Relaxed crystal structures

Cs3Ca2I7 (I4/mmm), relaxed in r2SCAN+rVV10:
{"group": "I4/mmm", "cell": {"a": 6.083, "c": 31.034}, "sites": [["Cs", "2a", 0, 0, 0], ["Cs", "4e", 0, 0, 0.1796], ["Ca", "4e", 0, 0, 0.3996], ["I", "2b", 0, 0, 0.5], ["I", "4e", 0, 0, 0.3011], ["I", "8g", 0, 0.5, 0.0947]]}

Li3Be2I7 (C2), relaxed in r2SCAN+rVV10:
{"group": "C2", "cell": {"a": 13.316, "b": 6.259, "c": 9.386, "beta": 99.62}, "sites": [["Li", "4c", 0.2874, 0.263, 0.3386], ["Li", "2b", 0, 0.2679, 0.5], ["Be", "4c", 0.0733, 0.7446, 0.1971], ["I", "2a", 0, -0.0186, 0], ["I", "4c", 0.2139, 0.5541, 0.1412], ["I", "4c", 0.4411, 0.0201, 0.2644], ["I", "4c", 0.1388, 0.9882, 0.4072]]}

Li3Be2I7 (C2), relaxed in r2SCAN:
{"group": "C2", "cell": {"a": 13.517, "b": 6.368, "c": 9.486, "beta": 99.89}, "sites": [["Li", "4c", 0.2862, 0.263, 0.3406], ["Li", "2b", 0, 0.268, 0.5], ["Be", "4c", 0.0719, 0.7426, 0.199], ["I", "2a", 0, -0.0285, 0], ["I", "4c", 0.2105, 0.553, 0.1462], ["I", "4c", 0.4406, 0.0254, 0.2676], ["I", "4c", 0.1371, 0.9886, 0.4054]]}

Cs3Be2I7 (P63), relaxed in r2SCAN+rVV10:
{"group": "P6_3", "cell": {"a": 12.994, "c": 7.53}, "sites": [["Cs", "6c", 0.1387, 0.3843, 0.25], ["Be", "2a", 0, 0, 0.2718], ["Be", "2b", "1/3", "2/3", 0.6828], ["I", "6c", 0.2035, 0.1305, 0.2683], ["I", "6c", 0.1314, 0.5971, 0.5795], ["I", "2b", "1/3", "2/3", 0.0046]]}

Li3Be2I7 (C2/m), relaxed in r2SCAN+rVV10:
{"group": "C2/m", "cell": {"a": 13.663, "b": 5.826, "c": 9.57, "beta": 99.32}, "sites": [["Li", "2a", 0, 0, 0], ["Li", "4i", 0.1988, 0.5, 0.0888], ["Be", "4h", 0, 0.2555, 0.5], ["I", "2b", 0, 0.5, 0], ["I", "4i", 0.2057, 0, 0.1427], ["I", "4i", 0.93, 0, 0.3096], ["I", "4i", 0.1273, 0.5, 0.4362]]}

Li3Be2I7 (C2/m), relaxed in r2SCAN:
{"group": "C2/m", "cell": {"a": 14.163, "b": 5.86, "c": 9.943, "beta": 99.78}, "sites": [["Li", "2a", 0, 0, 0], ["Li", "4i", 0.1944, 0.5, 0.0754], ["Be", "4h", 0, 0.2545, 0.5], ["I", "2b", 0, 0.5, 0], ["I", "4i", 0.202, 0, 0.1343], ["I", "4i", 0.9327, 0, 0.3156], ["I", "4i", 0.122, 0.5, 0.4386]]}

Li3Be2I7 (C2/m), relaxed in r2SCAN+rVV10:
{"group": "C2/m", "cell": {"a": 21.666, "b": 5.875, "c": 13.544, "beta": 121.18}, "sites": [["Li", "4i", 0.0454, 0.5, 0.1609], ["Li", "4i", 0.9126, 0, 0.9784], ["Li", "4i", 0.1878, 0, 0.4083], ["Be", "8j", 0.1426, 0.2499, 0.7164], ["I", "4i", 0.0445, 0, 0.188], ["I", "4i", 0.8935, 0.5, 0.9753], ["I", "4i", 0.1739, 0.5, 0.3966], ["I", "4i", 0.1752, 0, 0.8772], ["I", "4i", 0.1102, 0, 0.555], ["I", "4i", 0.0446, 0.5, 0.6772], ["I", "4i", 0.242, 0.5, 0.7557]]}

Li3Be2I7 (C2/m), relaxed in r2SCAN+rVV10:
{"group": "C2/m", "cell": {"a": 29.604, "b": 5.877, "c": 12.709, "beta": 95.34}, "sites": [["Li", "2d", 0, 0.5, 0.5], ["Li", "4i", 0.0685, 0, 0.3521], ["Li", "4i", 0.1505, 0.5, 0.2432], ["Li", "4i", 0.2167, 0, 0.0616], ["Li", "4i", 0.2829, 0.5, 0.5867], ["Be", "4g", 0, 0.2545, 0], ["Be", "8j", 0.8579, 0.2507, 0.2822], ["I", "2c", 0, 0, 0.5], ["I", "4i", 0.0676, 0.5, 0.3529], ["I", "4i", 0.1473, 0, 0.2261], ["I", "4i", 0.2106, 0.5, 0.0684], ["I", "4i", 0.2841, 0, 0.5875], ["I", "4i", 0.9984, 0, 0.1497], ["I", "4i", 0.0653, 0.5, 0.0196], ["I", "4i", 0.8579, 0, 0.4324], ["I", "4i", 0.8594, 0, 0.1321], ["I", "4i", 0.9227, 0.5, 0.2999], ["I", "4i", 0.7929, 0.5, 0.2622]]}

Li3Be2I7 (C2/m), relaxed in r2SCAN+rVV10:
{"group": "C2/m", "cell": {"a": 21.552, "b": 5.854, "c": 13.352, "beta": 118.46}, "sites": [["Li", "4i", 0.1342, 0, 0.0581], ["Li", "4i", 0.1896, 0.5, 0.9147], ["Li", "4i", 0.2627, 0, 0.7834], ["Be", "8j", 0.9248, 0.2522, 0.6435], ["I", "4i", 0.1056, 0.5, 0.0317], ["I", "4i", 0.1731, 0, 0.8845], ["I", "4i", 0.2397, 0.5, 0.7436], ["I", "4i", 0.0208, 0.5, 0.6714], ["I", "4i", 0.8269, 0.5, 0.6091], ["I", "4i", 0.9566, 0, 0.8044], ["I", "4i", 0.8948, 0, 0.4836]]}

Li3Be2I7 (C2/m), relaxed in r2SCAN+rVV10:
{"group": "C2/m", "cell": {"a": 30.046, "b": 5.881, "c": 12.706, "beta": 100.25}, "sites": [["Li", "2c", 0, 0, 0.5], ["Li", "4i", 0.0681, 0.5, 0.6889], ["Li", "4i", 0.1467, 0, 0.8463], ["Li", "4i", 0.2239, 0.5, 0.0644], ["Li", "4i", 0.2828, 0, 0.2303], ["Be", "4g", 0, 0.2466, 0], ["Be", "8j", 0.1437, 0.2484, 0.3796], ["I", "2d", 0, 0.5, 0.5], ["I", "4i", 0.0666, 0, 0.6901], ["I", "4i", 0.1425, 0.5, 0.8747], ["I", "4i", 0.2083, 0, 0.066], ["I", "4i", 0.2826, 0.5, 0.2666], ["I", "4i", 0.065, 0, 0.0235], ["I", "4i", 0.9979, 0.5, 0.849], ["I", "4i", 0.2085, 0, 0.4034], ["I", "4i", 0.0788, 0, 0.3559], ["I", "4i", 0.1413, 0.5, 0.2289], ["I", "4i", 0.1458, 0.5, 0.5317]]}

Li3Sr2I7 (C2/m), relaxed in r2SCAN+rVV10:
{"group": "C2/m", "cell": {"a": 14.19, "b": 4.423, "c": 13.065, "beta": 106.31}, "sites": [["Li", "2a", 0, 0, 0], ["Li", "4i", 0.1069, 0, 0.4357], ["Sr", "4i", 0.3086, 0, 0.2081], ["I", "4i", 0.3481, 0, 0.9519], ["I", "4i", 0.2585, 0, 0.6334], ["I", "4i", 0.9829, 0, 0.2176], ["I", "2d", 0, 0.5, 0.5]]}

Li3Be2I7 (Cmce), relaxed in r2SCAN+rVV10:
{"group": "Cmce", "cell": {"a": 5.952, "b": 41.488, "c": 5.887}, "sites": [["Li", "4a", 0, 0, 0], ["Li", "8f", 0, 0.0689, 0.4926], ["Be", "8e", 0.25, 0.1806, 0.25], ["I", "4b", 0.5, 0, 0], ["I", "8f", 0, 0.0734, -0.0046], ["I", "8f", 0, 0.1487, 0.4829], ["I", "8f", 0, 0.2136, 0.0248]]}

Li3Be2I7 (C2), relaxed in r2SCAN+rVV10:
{"group": "C2", "cell": {"a": 12.864, "b": 6.06, "c": 9.9, "beta": 100.23}, "sites": [["Li", "4c", 0.2811, 0.228, 0.3574], ["Li", "2b", 0, 0.2086, 0.5], ["Be", "4c", 0.1398, 0.2528, 0.9319], ["I", "2a", 0, 0.0296, 0], ["I", "4c", 0.2183, 0.5031, 0.12], ["I", "4c", 0.4303, 0.9678, 0.2628], ["I", "4c", 0.1383, 0.9417, 0.4136]]}
